Relaxed structures: P4/mmm FePt(101) on C2/c Nb2O5(100)

4 cells of FePt(101) on 2 of Nb2O5(100), with [1-1-1] along [001]; the film is strained by +4.8% and +2.5% in the plane and −4.0% along its normal. The learned potential PET-MAD placed the film on the substrate, for up to three pairs of terminations. DFT then relaxed up to 6 Å on each side of the interface, with the rest of the substrate held and the rest of the film rigid, and the same atoms of each slab alone.

The strained slab of P4/mmm FePt(101) alone (24 Fe and 24 Pt atoms), relaxed in r2SCAN+rVV10:
48
Lattice="0 5.5447 0 -9.7361 0 0 0 0 24" pbc="T T F"
Pt -7.261 0.963 6.671
Pt -9.694 2.35 6.671
Pt -2.393 3.735 6.671
Pt -4.827 5.122 6.671
Fe -2.459 0.875 6.758
Fe -4.894 2.262 6.758
Fe -7.327 3.647 6.758
Fe -0.026 5.034 6.758
Fe -5.699 0.887 8.733
Fe -8.134 2.273 8.733
Fe -0.83 3.659 8.733
Fe -3.266 5.046 8.733
Pt -0.847 0.882 8.805
Pt -3.281 2.269 8.806
Pt -5.715 3.655 8.805
Pt -8.149 5.041 8.806
Fe -9.027 0.767 10.935
Pt -4.154 0.765 10.906
Pt -6.589 2.151 10.906
Fe -1.723 2.152 10.935
Pt -9.022 3.537 10.906
Fe -4.159 3.539 10.935
Fe -6.591 4.925 10.935
Pt -1.721 4.923 10.906
Pt -7.44 0.71 13.054
Fe -2.572 0.71 13.054
Fe -5.006 2.096 13.054
Pt -0.138 2.096 13.054
Fe -7.44 3.482 13.054
Pt -2.572 3.482 13.054
Pt -5.006 4.869 13.054
Fe -0.138 4.869 13.054
Fe -5.86 0.637 15.162
Pt -0.992 0.637 15.162
Fe -8.294 2.023 15.162
Pt -3.426 2.023 15.162
Pt -5.86 3.409 15.162
Fe -0.992 3.409 15.162
Pt -8.294 4.795 15.162
Fe -3.426 4.795 15.162
Fe -9.149 0.564 17.27
Pt -4.28 0.564 17.27
Pt -6.715 1.95 17.27
Fe -1.846 1.95 17.27
Pt -9.149 3.336 17.27
Fe -4.28 3.336 17.27
Fe -6.715 4.722 17.27
Pt -1.846 4.722 17.27
